Relaxed structures from a DFT study of an adlayer of C2H4 on Ir(211)

They can include metastable forms and reference structures, such as a clean host or a free molecule. Learned potentials proposed many of the starting structures, and made any amorphous part.

A slab (C14H28Ir72), relaxed in rev-vdW-DF2 with the first 36 atoms held:
114
Lattice="10.5678 0 0 -2.1136 10.3543 0 0 0 25" pbc="T T F"
Ir 9.511 0.863 6
Ir 7.397 2.589 6
Ir 5.284 4.314 6
Ir 3.17 6.04 6
Ir 1.057 7.766 6
Ir -1.057 9.492 6
Ir 3.523 0 6.788
Ir 1.409 1.726 6.788
Ir -0.705 3.451 6.788
Ir 7.75 5.177 6.788
Ir 5.636 6.903 6.788
Ir 3.523 8.629 6.788
Ir 5.988 0.863 7.575
Ir 3.875 2.589 7.575
Ir 1.761 4.314 7.575
Ir -0.352 6.04 7.575
Ir 8.102 7.766 7.575
Ir 5.988 9.492 7.575
Ir 0 0 8.363
Ir 8.454 1.726 8.363
Ir 6.341 3.451 8.363
Ir 4.227 5.177 8.363
Ir 2.114 6.903 8.363
Ir 0 8.629 8.363
Ir 2.466 0.863 9.151
Ir 0.352 2.589 9.151
Ir 8.806 4.314 9.151
Ir 6.693 6.04 9.151
Ir 4.579 7.766 9.151
Ir 2.466 9.492 9.151
Ir 7.045 0 9.938
Ir 4.932 1.726 9.938
Ir 2.818 3.451 9.938
Ir 0.705 5.177 9.938
Ir -1.409 6.903 9.938
Ir 7.045 8.629 9.938
Ir 9.505 0.848 10.695
Ir 7.379 2.57 10.714
Ir 5.272 4.295 10.726
Ir 3.163 6.029 10.705
Ir 1.041 7.748 10.713
Ir -1.068 9.477 10.711
Ir 1.399 10.347 11.45
Ir 1.399 1.717 11.467
Ir 9.852 3.437 11.462
Ir 7.725 5.155 11.479
Ir 5.628 6.874 11.502
Ir 3.522 8.616 11.469
Ir 5.988 0.877 12.289
Ir 3.892 2.594 12.297
Ir 1.761 4.325 12.269
Ir -0.352 6.061 12.317
Ir 8.084 7.761 12.331
Ir 5.998 9.493 12.277
Ir 8.472 1.719 13.068
Ir 4.201 5.176 13.079
Ir 2.111 6.908 13.083
Ir 0.012 8.65 13.088
Ir 8.451 10.346 13.079
Ir 6.346 3.428 13.199
Ir 2.446 0.846 13.748
Ir 8.822 4.328 13.736
Ir 2.441 9.485 13.745
Ir 0.339 2.561 13.843
Ir 4.543 7.751 13.844
Ir 6.717 5.993 13.854
Ir 2.766 3.462 14.544
Ir 4.933 10.332 14.53
Ir 0.661 5.099 14.605
Ir -1.347 6.995 14.61
Ir 6.942 8.59 14.64
Ir 4.777 1.554 14.784
C 6.421 3.498 15.309
H 7.268 2.921 15.693
C 6.448 4.944 15.683
H 10.289 0.255 15.776
H 5.455 3.069 15.772
H 2.404 6.589 15.895
C 4.528 7.521 15.948
C 0.109 2.601 15.954
H 5.501 5.285 16.105
H 4.234 6.487 16.126
H 9.865 1.923 16.198
H 9.242 4.177 16.24
C 1.896 5.689 16.241
C -0.468 8.068 16.247
H -0.789 9.111 16.234
C 7.346 10.018 16.168
C 8.162 0.403 16.27
C -0.232 4.017 16.254
H 0.615 7.933 16.261
H 8.236 1.497 16.361
H 1.031 2.253 16.44
C 2.784 4.499 16.396
H 7.278 5.179 16.365
C 5.91 7.828 16.404
H 3.766 8.189 16.375
H 2.871 0.553 16.558
C 3.724 1.23 16.659
H 3.833 4.713 16.659
H 6.467 6.948 16.721
C 5.036 0.69 16.755
C -1.331 7.068 16.778
H 3.053 9.961 16.77
H 7.531 0.036 17.093
H 2.378 3.79 17.136
H 1.274 5.925 17.116
H 7.658 9.495 17.083
H 3.498 2.16 17.18
H 0.152 4.391 17.214
H -0.908 6.166 17.218
H 8.277 7.365 17.199
H 5.933 8.562 17.213
H 5.791 1.241 17.322

A slab (C16H32Ir72), relaxed in rev-vdW-DF2 with the first 36 atoms held:
120
Lattice="10.5678 0 0 -2.1136 10.3543 0 0 0 25" pbc="T T F"
Ir 9.511 0.863 6
Ir 7.397 2.589 6
Ir 5.284 4.314 6
Ir 3.17 6.04 6
Ir 1.057 7.766 6
Ir -1.057 9.492 6
Ir 3.523 0 6.788
Ir 1.409 1.726 6.788
Ir -0.705 3.451 6.788
Ir 7.75 5.177 6.788
Ir 5.636 6.903 6.788
Ir 3.523 8.629 6.788
Ir 5.988 0.863 7.575
Ir 3.875 2.589 7.575
Ir 1.761 4.314 7.575
Ir -0.352 6.04 7.575
Ir 8.102 7.766 7.575
Ir 5.988 9.492 7.575
Ir 0 0 8.363
Ir 8.454 1.726 8.363
Ir 6.341 3.451 8.363
Ir 4.227 5.177 8.363
Ir 2.114 6.903 8.363
Ir 0 8.629 8.363
Ir 2.466 0.863 9.151
Ir 0.352 2.589 9.151
Ir 8.806 4.314 9.151
Ir 6.693 6.04 9.151
Ir 4.579 7.766 9.151
Ir 2.466 9.492 9.151
Ir 7.045 0 9.938
Ir 4.932 1.726 9.938
Ir 2.818 3.451 9.938
Ir 0.705 5.177 9.938
Ir -1.409 6.903 9.938
Ir 7.045 8.629 9.938
Ir 9.504 0.852 10.696
Ir 7.387 2.578 10.718
Ir 5.278 4.301 10.711
Ir 3.155 6.029 10.699
Ir 1.049 7.755 10.707
Ir -1.059 9.485 10.695
Ir 1.402 1.706 11.495
Ir 9.862 3.441 11.483
Ir 7.727 5.167 11.458
Ir 5.61 6.882 11.485
Ir 3.513 8.621 11.497
Ir 1.41 10.344 11.477
Ir 3.892 2.59 12.294
Ir 1.763 4.314 12.291
Ir -0.369 6.037 12.347
Ir 8.114 7.755 12.285
Ir 5.979 9.504 12.271
Ir 5.976 0.85 12.353
Ir -0.018 8.62 13.025
Ir 8.473 1.697 13.051
Ir 4.206 5.179 13.053
Ir 2.105 6.896 13.06
Ir -2.104 10.347 13.057
Ir 6.342 3.421 13.183
Ir 2.493 0.866 13.821
Ir 8.795 4.325 13.77
Ir 6.668 6.062 13.806
Ir 2.413 9.474 13.847
Ir 0.364 2.542 13.854
Ir 4.575 7.728 13.851
Ir 7.043 8.661 14.52
Ir 2.824 3.541 14.581
Ir 0.635 5.091 14.627
Ir 4.907 1.676 14.688
Ir 9.113 6.909 14.652
Ir 4.926 10.253 14.65
C 6.971 3.71 15.187
H 8.125 3.77 15.411
H 0.809 8.259 15.507
H 5.232 4.835 15.648
C 6.308 4.972 15.575
C 1.323 9.21 15.649
H 8.787 1.574 15.696
C 0.342 10.328 15.732
H 6.792 2.781 15.755
H 2.164 6.876 15.782
H -0.686 9.975 15.793
C 0.446 2.565 15.987
C 4.587 7.667 15.977
C 8.399 0.642 16.111
C 1.799 5.924 16.166
C 7.313 9.917 16.187
H 8.34 10.294 16.166
H 1.474 2.359 16.322
C 2.812 4.857 16.285
H 3.714 7.094 16.287
H 5.496 7.148 16.308
H -0.183 1.759 16.372
C 0.018 3.937 16.37
H 3.835 5.228 16.4
C 4.536 9.075 16.43
H 2.645 0.699 16.53
H 9.504 4.002 16.52
H 6.696 5.451 16.476
H 2.009 9.123 16.498
C 4.359 2.508 16.694
C 8.529 6.638 16.733
C -0.987 7.571 16.677
C 5.15 1.343 16.811
H -1.214 8.621 16.831
H 3.554 9.368 16.78
H 4.814 3.474 16.904
H 7.525 7.014 16.933
H 3.317 2.426 16.998
H 0.006 7.282 17
H 7.877 0.838 17.058
H 2.579 4.189 17.124
H 8.717 5.622 17.083
H 1.214 6.074 17.081
H 7.193 9.245 17.054
H 4.658 0.435 17.152
H 6.179 1.437 17.157
H 5.258 9.298 17.221
H 0.504 4.322 17.277

A slab (C16H32Ir72), relaxed in rev-vdW-DF2 with the first 36 atoms held:
120
Lattice="10.5678 0 0 -2.1136 10.3543 0 0 0 25" pbc="T T F"
Ir 9.511 0.863 6
Ir 7.397 2.589 6
Ir 5.284 4.314 6
Ir 3.17 6.04 6
Ir 1.057 7.766 6
Ir -1.057 9.492 6
Ir 3.523 0 6.788
Ir 1.409 1.726 6.788
Ir -0.705 3.451 6.788
Ir 7.75 5.177 6.788
Ir 5.636 6.903 6.788
Ir 3.523 8.629 6.788
Ir 5.988 0.863 7.575
Ir 3.875 2.589 7.575
Ir 1.761 4.314 7.575
Ir -0.352 6.04 7.575
Ir 8.102 7.766 7.575
Ir 5.988 9.492 7.575
Ir 0 0 8.363
Ir 8.454 1.726 8.363
Ir 6.341 3.451 8.363
Ir 4.227 5.177 8.363
Ir 2.114 6.903 8.363
Ir 0 8.629 8.363
Ir 2.466 0.863 9.151
Ir 0.352 2.589 9.151
Ir 8.806 4.314 9.151
Ir 6.693 6.04 9.151
Ir 4.579 7.766 9.151
Ir 2.466 9.492 9.151
Ir 7.045 0 9.938
Ir 4.932 1.726 9.938
Ir 2.818 3.451 9.938
Ir 0.705 5.177 9.938
Ir -1.409 6.903 9.938
Ir 7.045 8.629 9.938
Ir 9.504 0.853 10.718
Ir 7.398 2.575 10.699
Ir 5.275 4.311 10.701
Ir 3.173 6.03 10.71
Ir 1.056 7.76 10.68
Ir -1.073 9.493 10.702
Ir 1.395 1.719 11.517
Ir -0.695 3.424 11.513
Ir 7.725 5.156 11.479
Ir 5.622 6.882 11.515
Ir 3.521 8.601 11.501
Ir 1.398 10.337 11.484
Ir -0.358 6.034 12.231
Ir 6.016 0.846 12.295
Ir 3.867 2.581 12.257
Ir 1.77 4.317 12.293
Ir 8.082 7.782 12.31
Ir 5.986 9.486 12.388
Ir 6.334 3.416 13.027
Ir 2.073 6.901 13.034
Ir -0.022 8.604 13.012
Ir 8.443 1.729 13.068
Ir -2.108 10.346 13.061
Ir 4.236 5.195 13.198
Ir 2.501 0.832 13.844
Ir 8.792 4.325 13.824
Ir 6.737 5.991 13.846
Ir 2.454 9.497 13.81
Ir 4.555 7.766 13.857
Ir 0.334 2.572 13.966
Ir -1.345 6.887 14.55
Ir 4.907 1.731 14.558
Ir 2.82 3.363 14.614
Ir 0.639 5.196 14.553
Ir 7.021 0.032 14.664
Ir 7.058 8.56 14.669
C 3.846 5.423 15.26
H 2.721 5.112 15.442
H 5.933 4.086 15.5
H 9.511 1.054 15.621
C 3.884 6.875 15.639
H 1.219 8.116 15.62
C 6.671 4.875 15.663
C 1.545 9.153 15.675
H -0.55 9.576 15.672
C 0.408 10.102 15.703
C -0.08 1.484 15.784
C 7.993 4.231 15.79
H 4.526 4.861 15.892
H 2.923 7.315 15.896
H 0.696 0.779 16.035
H 7.93 3.162 16.002
C 0.051 2.819 16.186
H 9.741 3.392 16.425
H 2.567 0.458 16.535
H 8.648 4.741 16.503
H 6.374 5.539 16.484
C 0.614 5.934 16.531
C -0.568 6.84 16.546
H 4.592 7.042 16.456
H 2.268 9.28 16.482
C 7.332 0.966 16.598
C 4.507 2.194 16.601
C 3.16 2.823 16.645
H 6.751 1.868 16.733
H 0.944 3.137 16.705
C 6.983 7.837 16.71
C 7.641 9.085 16.681
H 1.562 6.435 16.768
H -0.334 7.868 16.843
H -1.848 9.114 16.813
C 4.59 10.065 16.776
H 8.376 1.102 16.867
H 7.558 6.934 16.862
H 2.385 2.131 16.985
H 5.282 2.873 16.985
H 4.562 1.234 17.138
H 5.968 7.761 17.093
H 7.131 9.96 17.067
H 3.541 10.054 17.054
H 3.106 3.747 17.241
H 0.504 5.053 17.182
H 9.198 6.454 17.191
H 5.147 9.229 17.18

A slab (C16H32Ir72), relaxed in rev-vdW-DF2 with the first 36 atoms held:
120
Lattice="10.5678 0 0 -2.1136 10.3543 0 0 0 25" pbc="T T F"
Ir 9.511 0.863 6
Ir 7.397 2.589 6
Ir 5.284 4.314 6
Ir 3.17 6.04 6
Ir 1.057 7.766 6
Ir -1.057 9.492 6
Ir 3.523 0 6.788
Ir 1.409 1.726 6.788
Ir -0.705 3.451 6.788
Ir 7.75 5.177 6.788
Ir 5.636 6.903 6.788
Ir 3.523 8.629 6.788
Ir 5.988 0.863 7.575
Ir 3.875 2.589 7.575
Ir 1.761 4.314 7.575
Ir -0.352 6.04 7.575
Ir 8.102 7.766 7.575
Ir 5.988 9.492 7.575
Ir 0 0 8.363
Ir 8.454 1.726 8.363
Ir 6.341 3.451 8.363
Ir 4.227 5.177 8.363
Ir 2.114 6.903 8.363
Ir 0 8.629 8.363
Ir 2.466 0.863 9.151
Ir 0.352 2.589 9.151
Ir 8.806 4.314 9.151
Ir 6.693 6.04 9.151
Ir 4.579 7.766 9.151
Ir 2.466 9.492 9.151
Ir 7.045 0 9.938
Ir 4.932 1.726 9.938
Ir 2.818 3.451 9.938
Ir 0.705 5.177 9.938
Ir -1.409 6.903 9.938
Ir 7.045 8.629 9.938
Ir 9.511 0.855 10.694
Ir 7.384 2.581 10.699
Ir 5.282 4.307 10.712
Ir 3.171 6.032 10.694
Ir 1.044 7.758 10.699
Ir -1.059 9.484 10.712
Ir 1.416 1.711 11.496
Ir 9.844 3.429 11.494
Ir 7.738 5.149 11.506
Ir 5.643 6.888 11.496
Ir 3.503 8.606 11.494
Ir 1.398 10.327 11.506
Ir 5.981 0.859 12.262
Ir 3.858 2.607 12.325
Ir 1.769 4.298 12.3
Ir -0.36 6.036 12.262
Ir 8.085 7.784 12.325
Ir 5.996 9.475 12.3
Ir 10.549 0.007 13.045
Ir 8.429 1.702 13.027
Ir 4.208 5.184 13.045
Ir 2.088 6.879 13.027
Ir 6.368 3.48 13.145
Ir 0.028 8.657 13.145
Ir 2.473 0.866 13.845
Ir 0.325 2.557 13.822
Ir 6.701 6.043 13.845
Ir 4.552 7.735 13.822
Ir 8.878 4.303 13.892
Ir 2.538 9.48 13.892
Ir 7.055 0.052 14.567
Ir 4.914 1.633 14.634
Ir 0.714 5.229 14.567
Ir 9.141 6.81 14.634
Ir 2.75 3.461 14.66
Ir 6.977 8.638 14.66
C 6.112 3.674 15.201
C -0.228 8.851 15.201
H 4.996 3.395 15.381
H -1.345 8.572 15.381
H 9.309 1.296 15.544
H 2.968 6.473 15.543
C 9.948 2.173 15.668
H 6.806 3.027 15.724
C 6.208 5.098 15.657
C 3.607 7.35 15.668
H 0.466 8.204 15.724
C -0.133 10.275 15.657
C 9.187 3.43 15.859
C 2.846 8.607 15.86
H 1.046 0.357 16.013
H 5.273 5.534 16.013
H 8.199 3.31 16.319
H 1.859 8.487 16.319
H 2.778 0.052 16.401
H 0.149 1.973 16.423
H 7.005 5.229 16.401
H 4.376 7.15 16.423
H -0.819 4.115 16.486
H 3.409 9.292 16.486
C 6.788 0.722 16.581
C 0.448 5.899 16.581
C 5.376 1.229 16.676
C 2.383 2.995 16.741
C 3.216 4.137 16.676
C -0.965 6.406 16.677
C 6.61 8.172 16.74
C 7.444 9.315 16.676
H 7.528 1.506 16.793
H 1.188 6.683 16.793
H 4.269 4.042 16.945
H 2.803 5.118 16.902
H 8.496 9.218 16.945
H 7.031 10.295 16.902
H 2.804 2.03 17.022
H 1.339 3.132 17.013
H 7.03 7.207 17.022
H 5.565 8.31 17.013
H 4.662 0.495 17.071
H 8.89 5.672 17.071
H 5.276 2.166 17.243
H 0.667 5.038 17.235
H -1.065 7.343 17.243
H 4.895 10.215 17.235

A slab (C18H36Ir72), relaxed in rev-vdW-DF2 with the first 36 atoms held:
126
Lattice="10.5678 0 0 -2.1136 10.3543 0 0 0 25" pbc="T T F"
Ir 9.511 0.863 6
Ir 7.397 2.589 6
Ir 5.284 4.314 6
Ir 3.17 6.04 6
Ir 1.057 7.766 6
Ir -1.057 9.492 6
Ir 3.523 0 6.788
Ir 1.409 1.726 6.788
Ir -0.705 3.451 6.788
Ir 7.75 5.177 6.788
Ir 5.636 6.903 6.788
Ir 3.523 8.629 6.788
Ir 5.988 0.863 7.575
Ir 3.875 2.589 7.575
Ir 1.761 4.314 7.575
Ir -0.352 6.04 7.575
Ir 8.102 7.766 7.575
Ir 5.988 9.492 7.575
Ir 0 0 8.363
Ir 8.454 1.726 8.363
Ir 6.341 3.451 8.363
Ir 4.227 5.177 8.363
Ir 2.114 6.903 8.363
Ir 0 8.629 8.363
Ir 2.466 0.863 9.151
Ir 0.352 2.589 9.151
Ir 8.806 4.314 9.151
Ir 6.693 6.04 9.151
Ir 4.579 7.766 9.151
Ir 2.466 9.492 9.151
Ir 7.045 0 9.938
Ir 4.932 1.726 9.938
Ir 2.818 3.451 9.938
Ir 0.705 5.177 9.938
Ir -1.409 6.903 9.938
Ir 7.045 8.629 9.938
Ir 9.505 0.841 10.704
Ir 7.381 2.577 10.678
Ir 5.262 4.317 10.696
Ir 3.151 6.022 10.706
Ir 1.039 7.75 10.713
Ir -1.074 9.488 10.703
Ir 1.41 1.711 11.475
Ir 9.845 3.439 11.47
Ir 7.746 5.176 11.481
Ir 5.627 6.886 11.488
Ir 3.518 8.604 11.468
Ir 1.39 10.352 11.461
Ir 5.982 0.884 12.26
Ir 3.87 2.598 12.343
Ir 1.784 4.304 12.349
Ir -0.378 6.062 12.347
Ir 6 9.491 12.306
Ir 8.101 7.758 12.35
Ir 8.407 1.744 12.995
Ir 6.328 3.473 13.024
Ir 4.183 5.21 13.038
Ir -0.035 8.659 13.034
Ir 10.546 0.018 13.239
Ir 2.067 6.933 13.172
Ir 0.383 2.581 13.734
Ir 2.489 9.526 13.718
Ir 2.491 0.837 13.825
Ir 8.804 4.295 13.824
Ir 6.66 6.008 13.818
Ir 4.582 7.775 13.842
Ir 4.878 10.353 14.537
Ir 0.637 5.045 14.611
Ir 6.973 8.566 14.646
Ir 9.095 6.885 14.732
Ir 2.796 3.416 14.77
Ir 4.875 1.457 15.003
C 6.092 3.562 15.047
C 10.105 0.719 15.228
H 9.139 1.22 15.228
C 1.754 7.427 15.22
H 4.944 3.238 15.261
H 0.752 7.825 15.347
H 6.881 3.026 15.542
C 5.996 4.975 15.516
H 2.458 8.226 15.536
H 0.305 1.452 15.592
H 4.976 5.308 15.687
H 2.925 5.74 15.74
H 0.043 9.449 15.704
C 2.393 0.151 15.807
C 8.84 3.791 15.867
C 1.92 6.122 15.899
H 8.643 2.72 15.959
C 4.521 7.775 15.984
C 7.878 9.847 16.056
H 1.594 0.666 16.342
C -0.357 4.126 16.3
H 4.051 6.836 16.287
H -1.734 9.418 16.334
C 3.699 0.409 16.432
H 8.061 4.342 16.386
H 6.613 5.181 16.399
C 5.926 7.873 16.398
H 3.915 8.607 16.367
H 0.163 3.204 16.547
C 7.191 0.583 16.561
H 8.131 1.128 16.703
H 6.301 6.892 16.657
H 2.131 9.855 16.73
C -0.679 7.306 16.767
C 6.012 1.401 16.885
C 2.322 3.25 16.924
C 3.627 3.747 16.866
C 8.599 6.799 16.901
H 1.668 6.05 16.97
H 0.159 6.681 17.024
H -0.507 8.365 16.961
H 7.271 9.987 16.958
H 4.468 3.116 17.127
H 3.78 4.8 17.101
H 5.106 10.012 17.146
H 2.116 2.22 17.209
H 6.256 2.436 17.151
H 1.574 3.957 17.25
H -0.287 4.816 17.155
H 8.454 5.778 17.249
H 7.835 7.494 17.209
H 6.116 8.554 17.238
H 3.612 1.058 17.312
H 5.407 0.972 17.686

A slab (C18H36Ir72), relaxed in rev-vdW-DF2 with the first 36 atoms held:
126
Lattice="10.5678 0 0 -2.1136 10.3543 0 0 0 25" pbc="T T F"
Ir 9.511 0.863 6
Ir 7.397 2.589 6
Ir 5.284 4.314 6
Ir 3.17 6.04 6
Ir 1.057 7.766 6
Ir -1.057 9.492 6
Ir 3.523 0 6.788
Ir 1.409 1.726 6.788
Ir -0.705 3.451 6.788
Ir 7.75 5.177 6.788
Ir 5.636 6.903 6.788
Ir 3.523 8.629 6.788
Ir 5.988 0.863 7.575
Ir 3.875 2.589 7.575
Ir 1.761 4.314 7.575
Ir -0.352 6.04 7.575
Ir 8.102 7.766 7.575
Ir 5.988 9.492 7.575
Ir 0 0 8.363
Ir 8.454 1.726 8.363
Ir 6.341 3.451 8.363
Ir 4.227 5.177 8.363
Ir 2.114 6.903 8.363
Ir 0 8.629 8.363
Ir 2.466 0.863 9.151
Ir 0.352 2.589 9.151
Ir 8.806 4.314 9.151
Ir 6.693 6.04 9.151
Ir 4.579 7.766 9.151
Ir 2.466 9.492 9.151
Ir 7.045 0 9.938
Ir 4.932 1.726 9.938
Ir 2.818 3.451 9.938
Ir 0.705 5.177 9.938
Ir -1.409 6.903 9.938
Ir 7.045 8.629 9.938
Ir 9.501 0.861 10.693
Ir 7.391 2.572 10.708
Ir 5.274 4.313 10.693
Ir 3.164 6.023 10.708
Ir 1.047 7.764 10.693
Ir -1.063 9.475 10.708
Ir 1.392 1.713 11.489
Ir 9.85 3.447 11.49
Ir 7.732 5.165 11.489
Ir 5.623 6.899 11.49
Ir 3.505 8.616 11.489
Ir 1.396 10.35 11.49
Ir 6.023 0.841 12.306
Ir 3.849 2.594 12.309
Ir 1.796 4.293 12.306
Ir -0.378 6.046 12.309
Ir 8.137 7.744 12.306
Ir 5.963 9.497 12.309
Ir 8.478 1.706 13.035
Ir 4.251 5.157 13.035
Ir 0.024 8.609 13.035
Ir 10.549 0.002 13.088
Ir 6.322 3.453 13.088
Ir 2.095 6.905 13.088
Ir 2.436 0.859 13.796
Ir 0.363 2.607 13.837
Ir 8.776 4.311 13.796
Ir 6.704 6.059 13.837
Ir 4.549 7.762 13.796
Ir 2.476 9.51 13.837
Ir 4.873 1.615 14.601
Ir 0.647 5.067 14.601
Ir 6.987 8.518 14.601
Ir 7.145 0.001 14.733
Ir 2.918 3.452 14.734
Ir -1.31 6.903 14.733
C 6.364 3.35 15.16
C 2.138 6.8 15.16
C -2.09 10.253 15.159
C 1.475 0.005 15.459
H 8.234 2.456 15.453
C 7.816 3.456 15.459
H 4.008 5.908 15.454
C 3.589 6.908 15.46
H -0.221 9.36 15.453
H 9.947 0.619 15.636
H 5.721 4.072 15.636
H 1.494 7.521 15.637
H 6.077 2.322 15.684
H 1.853 5.771 15.682
H 8.192 9.224 15.683
C 0.122 2.601 15.94
C 6.464 6.053 15.94
C 2.236 9.503 15.94
H 9.704 2.194 16.136
H 5.479 5.646 16.137
H 1.25 9.097 16.136
H 1.719 0.509 16.405
C 4.4 0.55 16.372
H 0.874 1.961 16.384
C 0.173 4.003 16.372
H 8.06 3.959 16.406
H 7.216 5.413 16.383
H 3.833 7.411 16.406
C 6.515 7.454 16.372
H 2.987 8.863 16.384
H 3.42 0.859 16.716
C 7.553 0.944 16.719
H -0.807 4.311 16.716
C 3.328 4.395 16.72
C -0.9 7.847 16.719
H 5.534 7.762 16.716
H 8.584 1.259 16.875
C 3.09 3.031 16.9
H 4.359 4.71 16.875
C -1.136 6.483 16.899
H 0.131 8.163 16.873
C 5.203 9.934 16.899
H 6.83 1.688 17.052
H 2.606 5.14 17.053
H -1.623 8.592 17.052
H 5.135 0.781 17.156
H 3.963 2.464 17.186
H 0.909 4.234 17.155
H -0.263 5.917 17.185
H 7.25 7.685 17.156
H 6.077 9.367 17.185
H 2.157 2.663 17.327
H 8.5 6.114 17.327
H 4.271 9.565 17.326

A slab (C18H36Ir72), relaxed in rev-vdW-DF2 with the first 36 atoms held:
126
Lattice="10.5678 0 0 -2.1136 10.3543 0 0 0 25" pbc="T T F"
Ir 9.511 0.863 6
Ir 7.397 2.589 6
Ir 5.284 4.314 6
Ir 3.17 6.04 6
Ir 1.057 7.766 6
Ir -1.057 9.492 6
Ir 3.523 0 6.788
Ir 1.409 1.726 6.788
Ir -0.705 3.451 6.788
Ir 7.75 5.177 6.788
Ir 5.636 6.903 6.788
Ir 3.523 8.629 6.788
Ir 5.988 0.863 7.575
Ir 3.875 2.589 7.575
Ir 1.761 4.314 7.575
Ir -0.352 6.04 7.575
Ir 8.102 7.766 7.575
Ir 5.988 9.492 7.575
Ir 0 0 8.363
Ir 8.454 1.726 8.363
Ir 6.341 3.451 8.363
Ir 4.227 5.177 8.363
Ir 2.114 6.903 8.363
Ir 0 8.629 8.363
Ir 2.466 0.863 9.151
Ir 0.352 2.589 9.151
Ir 8.806 4.314 9.151
Ir 6.693 6.04 9.151
Ir 4.579 7.766 9.151
Ir 2.466 9.492 9.151
Ir 7.045 0 9.938
Ir 4.932 1.726 9.938
Ir 2.818 3.451 9.938
Ir 0.705 5.177 9.938
Ir -1.409 6.903 9.938
Ir 7.045 8.629 9.938
Ir 9.494 0.858 10.711
Ir 7.387 2.58 10.709
Ir 5.274 4.285 10.714
Ir 3.172 6.029 10.678
Ir 1.038 7.762 10.693
Ir -1.064 9.472 10.696
Ir 1.405 1.7 11.492
Ir 9.864 3.43 11.49
Ir 7.749 5.153 11.467
Ir 5.634 6.894 11.46
Ir 3.521 8.619 11.479
Ir 1.405 10.344 11.495
Ir 5.996 0.863 12.344
Ir 1.763 4.29 12.298
Ir -0.381 6.055 12.302
Ir 8.125 7.743 12.303
Ir 5.96 9.532 12.304
Ir 3.847 2.609 12.365
Ir 4.19 5.205 13.003
Ir 2.116 6.888 13.026
Ir -0.019 8.637 13.029
Ir 8.427 1.757 13.053
Ir -2.108 10.342 13.079
Ir 6.303 3.459 13.218
Ir 6.747 6.047 13.726
Ir 0.354 2.546 13.81
Ir 8.787 4.317 13.837
Ir 4.609 7.751 13.813
Ir 2.479 9.431 13.788
Ir 2.502 0.849 13.862
Ir 4.894 1.64 14.639
Ir 0.572 5.069 14.606
Ir 6.956 8.517 14.593
Ir 7.06 0.035 14.738
Ir 2.733 3.485 14.72
Ir -1.396 7.005 14.735
C 2.018 6.866 15.07
C 5.824 4.163 15.18
H 4.825 4.616 15.17
C 8.374 10.329 15.152
C 1.905 8.284 15.444
C -0.252 1.413 15.486
H 6.545 4.956 15.535
H 2.873 6.359 15.472
H 0.864 8.549 15.54
H 9.26 1.645 15.554
H 1.078 6.398 15.634
H -1.342 9.839 15.594
H 7.46 9.81 15.695
C 8.776 4.063 15.937
H 4.559 6.175 15.94
C 4.707 7.249 15.866
C 2.605 0.53 15.956
C 5.764 2.957 16.046
H 8.514 3.022 16.109
H 0.203 9.853 16.11
C 4.004 0.732 16.347
H 6.745 2.58 16.327
C 6.063 7.611 16.301
H 0.266 1.719 16.403
C -0.404 4.392 16.363
H 8.01 4.689 16.4
H 3.918 7.765 16.407
H 2.453 8.53 16.363
H 1.892 1.177 16.452
H 2.369 10.136 16.509
H 6.616 6.712 16.572
H 0.1 3.5 16.715
C 2.954 4.515 16.686
C -0.537 7.559 16.729
C 7.925 0.479 16.769
H 5.148 3.082 16.947
C 2.515 3.204 16.891
H 3.995 4.748 16.919
H 2.268 5.336 16.878
C 8.726 7.094 16.901
H -0.403 8.624 16.908
C 4.54 10.272 16.906
H 8.025 1.542 16.99
H -0.327 5.158 17.145
H 0.317 6.963 17.05
H 6.114 8.32 17.139
H 6.694 10.265 17.059
H 4.197 1.335 17.242
H 1.494 3.022 17.209
H 8.009 7.854 17.184
H 4.413 9.247 17.247
H 5.892 0.599 17.251
H 3.222 2.505 17.306
H 8.518 6.109 17.315
